Relaxed surfaces of Rb3PS4 (Pnma)

Miller indices refer to the conventional cell with roughly a = 9.4 Å, b = 10.8 Å, c = 9.3 Å. A slab's termination, or an adsorbate's site, needn't be the most stable one. Unless it was free, the lattice is the bulk crystal's, which may come from another functional.

A (010) slab (4 P, 12 Rb and 16 S atoms), relaxed in r2SCAN+rVV10 with the first 8 atoms held:
32
Lattice="9.2474 0 0 0 9.2219 0 0 0 25.9333" pbc="T T F"
S 3.041 0.414 11.934
S 7.665 4.197 11.934
Rb 4.255 6.502 12.53
Rb 8.878 7.331 12.53
Rb 0.369 1.891 13.404
Rb 4.993 2.72 13.404
S 1.583 5.025 14
S 6.206 8.808 14
Rb 4.292 6.479 8.078
Rb 8.916 7.354 8.078
S 3.051 0.364 8.541
S 7.675 4.247 8.541
S 0.171 0.536 10.247
Rb 6.031 1.041 10.189
Rb 1.407 3.57 10.189
S 4.794 4.075 10.247
P 6.707 4.838 10.231
S 1.966 6.923 10.247
S 6.59 6.909 10.247
P 2.084 8.994 10.231
P 7.164 0.227 15.702
S 2.658 2.312 15.686
S 7.281 2.299 15.686
P 2.54 4.384 15.702
S 4.453 5.147 15.686
Rb 7.841 5.652 15.744
Rb 3.217 8.18 15.744
S 9.077 8.686 15.686
S 1.573 4.975 17.392
S 6.196 8.857 17.392
Rb 0.331 1.868 17.855
Rb 4.955 2.743 17.855

A (011) slab (8 P, 24 Rb and 32 S atoms), relaxed in r2SCAN+rVV10:
64
Lattice="9.2474 0 0 0 14.2834 0 0 0 29.2826" pbc="T T F"
S 3.114 5.517 8.08
S 1.51 12.659 8.08
S 0.184 6.823 9.039
S 4.44 13.965 9.039
Rb 5.941 6.941 9.09
Rb 7.93 14.082 9.09
Rb 9.152 3.529 9.249
Rb 4.719 10.67 9.249
P 2.092 6.319 9.631
P 2.532 13.461 9.631
Rb 4.084 2.853 9.826
Rb 0.539 9.995 9.826
S 1.553 0.821 10.408
S 3.07 7.963 10.408
S 6.59 4.628 11.075
S 7.281 11.77 11.075
S 1.972 4.94 11.171
S 2.652 12.081 11.171
S 7.724 1.688 12.033
S 6.148 8.829 12.033
Rb 8.84 6.769 12.351
Rb 5.031 13.911 12.351
P 6.691 3.335 12.666
P 7.181 10.477 12.666
Rb 4.335 6.198 13.002
Rb 0.289 13.339 13.002
S 4.799 2.813 13.273
S 9.072 9.954 13.273
Rb 1.445 2.659 13.456
Rb 3.178 9.801 13.456
S 7.628 4.253 14.234
S 6.243 11.395 14.234
S 1.619 6.452 15.049
S 3.005 13.593 15.049
Rb 6.069 0.904 15.826
Rb 7.802 8.045 15.826
S 0.176 0.75 16.009
S 4.448 7.892 16.009
Rb 4.913 4.507 16.281
Rb 8.959 11.649 16.281
P 2.067 0.228 16.616
P 2.557 7.37 16.616
Rb 0.407 3.936 16.932
Rb 4.217 11.077 16.932
S 3.1 1.875 17.249
S 1.524 9.017 17.249
S 7.276 5.765 18.112
S 6.595 12.907 18.112
S 2.658 6.076 18.208
S 1.966 13.218 18.208
S 6.177 2.742 18.874
S 7.694 9.883 18.874
Rb 8.708 0.71 19.456
Rb 5.163 7.851 19.456
P 7.156 4.386 19.652
P 6.715 11.528 19.652
Rb 4.528 0.035 20.034
Rb 0.095 7.176 20.034
Rb 3.306 3.764 20.193
S 9.063 3.882 20.244
Rb 1.317 10.906 20.193
S 4.808 11.023 20.244
S 6.133 5.188 21.203
S 7.738 12.33 21.203

A (001) slab (8 P, 24 Rb and 32 S atoms), relaxed in r2SCAN+rVV10:
64
Lattice="9.2474 0 0 0 10.9074 0 0 0 34.2024" pbc="T T F"
S 6.536 8.181 7.879
Rb 4.446 5.715 8.362
Rb 4.446 10.646 8.362
Rb 8.108 2.727 9.521
S 4.61 2.727 9.642
S 1.705 1.027 9.743
S 1.705 4.427 9.743
P 6.561 8.181 9.909
P 2.665 2.727 10.367
S 7.488 6.49 10.617
S 7.488 9.872 10.617
S 4.604 8.181 10.651
Rb 1.179 8.181 10.863
Rb 4.946 0.417 12.157
Rb 4.946 5.037 12.157
S 2.691 2.727 12.418
S 7.274 2.727 12.587
Rb 0.371 0.428 12.887
Rb 0.371 5.026 12.887
Rb 6.038 8.181 13.854
S 0.174 8.181 14.141
S 3.032 6.483 14.423
S 3.032 9.878 14.423
P 7.186 2.727 14.632
P 2.049 8.181 15.009
S 6.209 1.037 15.247
S 6.209 4.417 15.247
S 9.089 2.727 15.416
Rb 3.187 2.727 15.66
Rb 8.863 5.9 16.672
Rb 8.863 10.461 16.672
S 1.898 8.181 17.051
S 6.522 8.181 17.151
Rb 4.239 5.9 17.53
Rb 4.239 10.461 17.53
Rb 7.811 2.727 18.542
S 4.465 2.727 18.786
S 1.586 1.037 18.955
S 1.586 4.417 18.955
P 6.673 8.181 19.194
P 2.562 2.727 19.571
S 7.655 6.483 19.779
S 7.655 9.878 19.779
S 4.798 8.181 20.061
Rb 1.414 8.181 20.348
Rb 4.994 0.428 21.316
Rb 4.994 5.026 21.316
S 2.65 2.727 21.616
S 7.315 2.727 21.784
Rb 0.322 0.417 22.045
Rb 0.322 5.037 22.045
Rb 5.803 8.181 23.34
S 2.864 6.49 23.585
S 9.228 8.181 23.552
S 2.864 9.872 23.585
P 7.289 2.727 23.835
P 1.937 8.181 24.294
S 6.328 1.027 24.459
S 6.328 4.427 24.459
S 9.234 2.727 24.561
Rb 3.484 2.727 24.682
Rb 9.069 5.715 25.841
Rb 9.069 10.646 25.841
S 1.912 8.181 26.324

A (110) slab (8 P, 24 Rb and 32 S atoms), relaxed in r2SCAN+rVV10:
64
Lattice="9.2219 0 0 0 14.2999 0 0 0 29.7835" pbc="T T F"
S 8.503 7.86 7.989
S 1.276 2.268 8.358
Rb 1.695 5.796 8.894
S 2.145 9.178 9.14
Rb 5.662 9.025 9.182
S 8.5 10.967 9.247
S 7.263 2.526 9.422
P 0.104 9.095 9.389
Rb 2.144 12.52 9.484
Rb 6.656 13.629 9.485
P 0.013 2.214 9.934
Rb 7.325 5.649 10.122
Rb 3.857 2.76 10.522
S 0.118 0.39 10.888
S 0.617 3.673 11.287
S 4.149 6.094 11.329
S 8.886 8.368 11.281
S 5.177 11.229 11.393
Rb 2.693 9.052 12.4
S 4.97 0.049 12.505
Rb 8.315 11.891 12.597
S 2.349 12.302 12.844
P 4.385 12.417 12.873
Rb 7.346 2.291 13.022
P 4.792 5.548 13.214
S 6.833 5.618 13.259
Rb 1.907 1.283 13.357
S 4.206 3.652 13.72
Rb 0.849 5.935 13.743
Rb 6.563 8.865 13.671
S 3.989 6.845 14.586
S 5.09 11.774 14.687
S 0.479 9.156 15.097
S 8.6 14.085 15.197
Rb 5.46 0.695 16.041
S 8.816 2.978 16.064
Rb 1.952 12.065 16.113
Rb 6.518 5.347 16.426
S 2.222 1.012 16.524
P 0.182 1.083 16.57
Rb 2.735 4.34 16.762
P 8.996 8.513 16.911
S 6.96 8.628 16.94
Rb 3.704 9.039 17.186
S 0.359 6.581 17.279
Rb 7.304 11.878 17.383
S 0.566 9.701 18.391
S 8.76 0.537 18.455
S 5.228 2.957 18.496
S 4.275 12.563 18.503
S 4.729 6.241 18.896
Rb 8.468 3.871 19.262
Rb 2.714 0.981 19.662
P 4.624 4.416 19.849
Rb 2.045 7.302 20.298
Rb 6.755 8.41 20.299
S 2.652 4.104 20.361
P 4.715 11.836 20.394
S 3.89 9.963 20.537
S 6.756 11.753 20.643
Rb 1.051 11.906 20.602
Rb 6.306 0.834 20.889
S 5.887 4.363 21.426
S 3.892 13.07 21.794

A (111) slab (8 P, 24 Rb and 32 S atoms), relaxed in r2SCAN+rVV10 with the first 22 atoms held:
64
Lattice="13.0598 0 0 -6.5479 12.7126 0 0 0 27.0627" pbc="T T F"
S 0.341 8.635 11.645
S 8.993 4.166 11.79
S 6.343 2.149 11.862
S 1.879 3.865 12.293
Rb -1.056 5.558 12.327
S -2.933 8.235 12.313
S 5.983 8.177 12.409
Rb -4.915 10.863 12.381
Rb 1.092 11.88 12.383
Rb 11.431 1.774 12.488
Rb 3.712 1.162 13.51
Rb 2.872 7.493 13.553
Rb 8.213 6.881 14.575
S 9.517 0.42 14.749
S 0.601 0.478 14.653
Rb 7.64 3.097 14.736
Rb -1.056 9.487 14.68
Rb 4.951 10.505 14.681
S 4.705 4.79 14.769
S 0.241 6.506 15.201
S 10.65 4.489 15.272
S 6.243 0.02 15.418
Rb -3.783 10.942 8.557
S 7.158 3.771 9.028
Rb 12.004 0.271 9.115
Rb 4.976 1.389 9.124
S 2.86 3.768 9.063
S -1.803 8.4 9.117
Rb 0.946 6.351 9.195
Rb 1.757 10.456 9.299
S 6.577 9.72 9.443
S -0.361 3.366 9.859
Rb 8.278 6.787 9.911
S 3.782 7.943 9.933
S 8.993 1.164 10.14
P 1.57 3.003 10.438
S 1.875 0.945 10.568
P 7.896 2.837 10.672
P 5.143 9.172 10.813
P -1.569 9.084 11.04
S -1.8 11.136 11.07
Rb 4.931 5.066 11.325
S 4.239 10.902 11.477
S -4.203 10.465 15.586
Rb 1.653 3.589 15.737
S 1.837 10.232 15.993
P 1.605 12.284 16.023
P -5.107 12.195 16.25
P -1.312 5.818 16.391
S 4.709 7.71 16.495
P 5.014 5.652 16.624
S -2.409 7.491 16.923
S 2.802 0.712 17.13
Rb 11.366 1.868 17.152
S 6.945 5.289 17.203
S 6.518 11.647 17.62
Rb -1.721 10.911 17.764
S 8.387 0.255 17.946
Rb 5.638 2.303 17.868
Rb 1.608 7.266 17.939
Rb 7.64 8.384 17.948
S -0.574 4.884 18.035
S 3.724 4.887 18
Rb 3.819 10.426 18.506

A (101) slab (8 P, 24 Rb and 32 S atoms), relaxed in r2SCAN+rVV10:
64
Lattice="10.9074 0 0 0 13.0598 0 0 0 29.7916" pbc="T T F"
Rb 2.727 11.547 8.23
S 2.727 6.785 8.447
S 1.03 1.722 9.236
S 4.424 1.722 9.236
S 1.04 9.256 9.932
S 4.413 9.256 9.932
P 2.727 8.092 9.974
Rb 0.58 5.06 10.201
Rb 4.874 5.06 10.201
P 2.727 1.592 10.375
Rb 5.793 12.026 10.432
Rb 10.569 12.026 10.432
Rb 8.181 2.839 10.489
S 8.181 6.031 11.158
S 2.727 12.811 11.32
S 8.181 10.149 11.448
S 2.727 3.074 11.789
S 2.727 7.106 11.82
S 8.181 0.342 12.294
Rb 5.894 8.109 12.617
Rb 10.467 8.109 12.617
P 8.181 5.228 13.05
P 8.181 11.447 13.009
S 6.487 4.082 13.263
S 9.875 4.082 13.263
Rb 2.727 10.148 13.27
Rb 0.498 1.187 13.399
Rb 4.956 1.187 13.399
S 6.474 11.219 14.114
S 9.887 11.219 14.114
Rb 2.727 5 14.364
S 8.181 6.696 14.471
S 2.727 12.84 15.32
Rb 8.181 1.476 15.428
S 1.02 8.316 15.677
S 4.433 8.316 15.677
Rb 5.951 5.289 16.393
Rb 10.41 5.289 16.393
S 1.033 2.393 16.529
S 4.421 2.393 16.529
Rb 8.181 9.388 16.521
P 2.727 1.248 16.742
P 2.727 8.088 16.782
Rb 0.44 11.426 17.174
Rb 5.014 11.426 17.174
S 2.727 6.133 17.498
S 8.181 3.402 18.003
S 8.181 12.429 17.971
S 2.727 9.387 18.343
S 8.181 6.724 18.472
S 2.727 0.445 18.633
Rb 2.727 3.637 19.302
P 8.181 4.884 19.416
Rb 0.339 7.509 19.359
Rb 5.115 7.509 19.359
Rb 6.033 1.415 19.59
Rb 10.328 1.415 19.59
P 8.181 11.444 19.817
S 6.494 10.28 19.86
S 9.867 10.28 19.86
S 6.483 4.754 20.555
S 9.878 4.754 20.555
S 8.181 12.75 21.345
Rb 8.181 7.988 21.562

A (210) slab (12 P, 36 Rb and 48 S atoms), relaxed in r2SCAN+rVV10 with the first 40 atoms held:
96
Lattice="9.2219 0 0 0 23.6939 0 0 0 29.2074" pbc="T T F"
S 4.197 3.276 12.207
S 0.414 15.123 12.207
Rb 2.72 9.888 12.306
Rb 1.891 21.735 12.306
Rb 6.502 10.981 12.644
Rb 7.331 22.828 12.644
S 8.808 5.747 12.743
S 5.025 17.594 12.743
S 4.197 0.157 13.529
S 0.414 12.004 13.529
S 5.24 7.991 13.697
S 8.593 19.838 13.697
P 4.802 2.099 13.77
P 9.03 13.946 13.77
S 6.846 2.146 13.882
S 6.987 13.993 13.882
Rb 2.72 5.672 14.093
Rb 1.891 17.519 14.093
Rb 0.842 2.344 14.349
Rb 3.769 14.191 14.349
Rb 8.38 8.484 14.859
Rb 5.452 20.33 14.859
Rb 6.502 5.155 15.114
Rb 7.331 17.002 15.114
S 2.376 8.681 15.325
S 2.235 20.528 15.325
P 4.42 8.729 15.437
P 0.191 20.576 15.437
S 3.982 2.837 15.511
S 0.629 14.683 15.511
S 5.025 10.671 15.678
S 8.808 22.518 15.678
S 0.414 5.08 16.464
S 4.197 16.927 16.464
Rb 1.891 11.693 16.563
Rb 2.72 23.54 16.563
Rb 6.502 0.939 16.901
Rb 7.331 12.786 16.901
S 5.025 7.552 17
S 8.808 19.399 17
S 0.841 1.017 8.075
S 3.77 12.864 8.075
Rb 7.536 9.341 8.378
Rb 6.297 21.188 8.378
S 6.977 0.512 9.427
S 8.444 6.193 9.435
S 6.856 12.359 9.427
S 5.389 18.04 9.435
P 9.013 0.166 9.566
S 4.537 9.979 9.638
P 4.82 12.013 9.566
S 0.074 21.826 9.638
Rb 1.587 3.792 9.791
Rb 3.024 15.639 9.791
Rb 3.659 0.409 10.198
Rb 0.952 12.256 10.198
Rb 5.491 6.987 10.79
Rb 8.342 18.834 10.79
Rb 7.287 3.34 10.912
S 2.177 6.823 10.926
Rb 6.546 15.187 10.912
S 2.434 18.669 10.926
P 0.147 6.91 11.132
P 4.463 18.757 11.132
S 0.505 0.988 11.355
S 8.782 8.859 11.443
S 4.106 12.835 11.355
S 5.051 20.706 11.443
S 0.44 1.969 17.764
S 4.171 13.816 17.764
S 8.717 9.84 17.853
S 5.116 21.687 17.853
P 9.074 3.917 18.076
P 4.758 15.764 18.076
S 7.045 4.005 18.281
Rb 1.935 7.487 18.295
S 6.788 15.852 18.281
Rb 2.676 19.334 18.295
Rb 3.731 3.84 18.418
Rb 0.88 15.687 18.418
Rb 5.563 10.418 19.009
Rb 8.27 22.265 19.009
Rb 7.635 7.036 19.416
Rb 6.198 18.883 19.416
S 4.685 0.848 19.569
P 0.209 10.661 19.641
S 9.148 12.695 19.569
P 4.402 22.508 19.641
S 0.778 4.635 19.773
S 2.245 10.316 19.78
S 3.833 16.482 19.773
S 2.366 22.163 19.78
Rb 1.686 1.486 20.83
Rb 2.925 13.333 20.83
S 8.38 9.811 21.133
S 5.452 21.658 21.133

A (120) slab (12 P, 36 Rb and 48 S atoms), relaxed in r2SCAN+rVV10 with the first 64 atoms held:
96
Lattice="9.2219 0 0 0 21.4716 0 0 0 33.6517" pbc="T T F"
P 4.802 8.787 12.256
S 6.846 8.892 12.317
Rb 0.842 9.329 12.575
S 0.414 12.786 12.648
Rb 1.891 15.835 12.739
Rb 7.331 5.735 13.114
S 4.197 7.083 13.217
S 3.982 10.416 13.216
S 5.025 3.307 13.388
S 5.24 21.446 13.389
Rb 1.891 4.655 13.492
Rb 7.331 16.027 13.867
Rb 8.38 1.061 14.031
S 8.808 19.075 13.958
S 2.376 1.497 14.288
P 4.42 1.602 14.35
P 9.03 12.77 14.604
S 6.987 12.875 14.666
Rb 3.769 13.311 14.924
S 4.197 16.769 14.996
Rb 2.72 19.817 15.087
Rb 6.502 9.718 15.462
S 0.414 11.066 15.566
S 0.629 14.399 15.565
S 8.593 3.957 15.738
S 8.808 7.29 15.737
Rb 2.72 8.638 15.84
Rb 6.502 20.009 16.215
S 5.025 1.586 16.306
Rb 5.452 5.044 16.379
S 2.235 5.48 16.637
P 0.191 5.585 16.698
P 4.802 16.753 16.953
S 6.846 16.858 17.015
Rb 0.842 17.294 17.272
S 0.414 20.752 17.345
Rb 1.891 2.329 17.436
Rb 7.331 13.7 17.811
S 4.197 15.048 17.914
S 3.982 18.381 17.914
S 5.24 7.939 18.087
S 5.025 11.272 18.086
Rb 1.891 12.62 18.189
Rb 7.331 2.52 18.564
S 8.808 5.569 18.655
Rb 8.38 9.027 18.728
S 2.376 9.463 18.985
P 4.42 9.568 19.047
P 9.03 20.735 19.302
S 6.987 20.84 19.364
Rb 3.769 21.277 19.621
S 4.197 3.263 19.694
Rb 2.72 6.311 19.785
Rb 6.502 17.683 20.16
S 0.629 0.892 20.262
S 0.414 19.031 20.263
S 8.593 11.922 20.436
S 8.808 15.255 20.435
Rb 2.72 16.603 20.538
Rb 6.502 6.503 20.913
S 5.025 9.551 21.004
Rb 5.452 13.009 21.077
S 2.235 13.445 21.334
P 0.191 13.55 21.396
S 1.231 3.696 8.862
Rb 7.322 7.798 9.237
S 7.201 4.646 9.382
P 9.104 4.448 10.158
Rb 3.683 5.578 10.167
S 4.231 8.844 10.304
Rb 6.391 1.724 10.671
Rb 1.974 0.908 10.946
S 0.521 6.304 10.856
S 8.471 20.608 11.027
S 8.592 17.258 11.136
Rb 6.468 11.968 11.564
Rb 5.709 18.866 11.713
S 8.953 3.179 11.772
S 2.152 19.05 11.794
P 0.101 18.993 11.954
P 4.712 3.345 21.698
S 6.763 3.288 21.857
Rb 1.098 3.472 21.939
S 4.342 19.159 21.879
Rb 1.857 10.37 22.088
S 3.981 5.08 22.515
S 3.86 1.73 22.625
Rb 6.584 21.43 22.705
S 5.132 16.034 22.796
Rb 1.78 20.613 22.981
S 8.842 13.494 23.347
Rb 8.294 16.76 23.484
P 4.493 17.89 23.493
S 2.59 17.692 24.27
Rb 2.711 14.54 24.414
S 5.842 18.642 24.789

A (021) slab (12 P, 36 Rb and 48 S atoms), relaxed in r2SCAN+rVV10 with the first 62 atoms held:
96
Lattice="9.2474 0 0 0 21.4277 0 0 0 33.32" pbc="T T F"
S 9.077 14.337 12.286
Rb 3.191 14.154 12.394
S 1.583 10.403 12.644
Rb 4.993 18.385 12.552
Rb 0.369 17.672 12.974
S 1.939 2.241 13.103
S 7.665 20.405 13.066
S 6.563 2.119 13.175
S 3.041 5.383 13.213
Rb 4.993 8.116 13.305
S 6.206 15.384 13.634
Rb 0.369 7.403 13.726
Rb 7.815 11.634 13.884
S 4.453 11.451 13.993
P 6.685 0.36 14.215
P 2.563 10.744 14.41
S 4.794 21.082 14.633
Rb 1.433 20.899 14.741
Rb 8.878 3.702 14.899
S 3.041 17.148 14.991
Rb 4.255 2.989 15.321
S 6.206 5.722 15.413
S 7.308 8.864 15.522
S 2.684 8.986 15.45
S 1.583 12.128 15.56
Rb 8.878 14.861 15.652
S 7.665 0.701 15.981
Rb 4.255 14.148 16.073
Rb 6.057 18.379 16.232
S 0.171 18.196 16.34
P 7.186 7.105 16.563
P 2.061 17.489 16.757
S 9.077 6.399 16.98
Rb 3.191 6.216 17.088
Rb 4.993 10.447 17.247
S 1.583 2.465 17.339
Rb 0.369 9.734 17.668
S 7.665 12.467 17.76
S 1.939 15.731 17.798
S 6.563 15.609 17.87
S 3.041 18.873 17.907
Rb 4.993 0.178 17.999
S 6.206 7.446 18.329
Rb 0.369 20.893 18.421
Rb 7.815 3.696 18.579
S 4.453 3.513 18.687
P 6.685 13.85 18.91
P 2.563 2.807 19.105
S 4.794 13.144 19.327
Rb 1.433 12.961 19.435
Rb 8.878 17.192 19.594
S 3.041 9.21 19.686
Rb 4.255 16.479 20.015
S 2.684 1.048 20.145
S 6.206 19.212 20.107
S 7.308 0.926 20.217
S 1.583 4.19 20.254
Rb 8.878 6.923 20.346
S 7.665 14.191 20.676
Rb 4.255 6.21 20.768
Rb 6.057 10.441 20.926
S 0.171 10.258 21.034
S 1.438 18.273 8.037
Rb 4.986 16.109 8.701
Rb 0.353 15.245 9.189
S 4.404 19.34 9.28
Rb 7.937 19.489 9.443
P 2.518 18.643 9.715
S 3.012 3.667 10.295
S 6.195 13.673 10.7
S 7.314 16.797 10.811
S 2.689 16.866 10.769
Rb 9.037 1.479 10.976
S 1.57 19.996 10.959
Rb 4.115 0.656 11.278
Rb 5.85 4.731 11.632
S 0.122 4.695 11.693
P 7.178 15.006 11.868
P 2.039 4.021 12.038
P 7.209 20.574 21.282
P 2.069 9.589 21.452
S 9.125 19.9 21.627
Rb 3.398 19.864 21.688
Rb 5.132 2.511 22.042
Rb 0.211 1.688 22.344
S 7.677 4.599 22.361
S 1.934 7.797 22.509
S 6.559 7.729 22.551
S 3.052 10.922 22.62
S 6.235 20.928 23.025
P 6.729 5.952 23.605
Rb 1.31 5.105 23.877
S 4.844 5.254 24.04
Rb 8.894 9.35 24.131
Rb 4.261 8.485 24.619
S 7.809 6.322 25.283
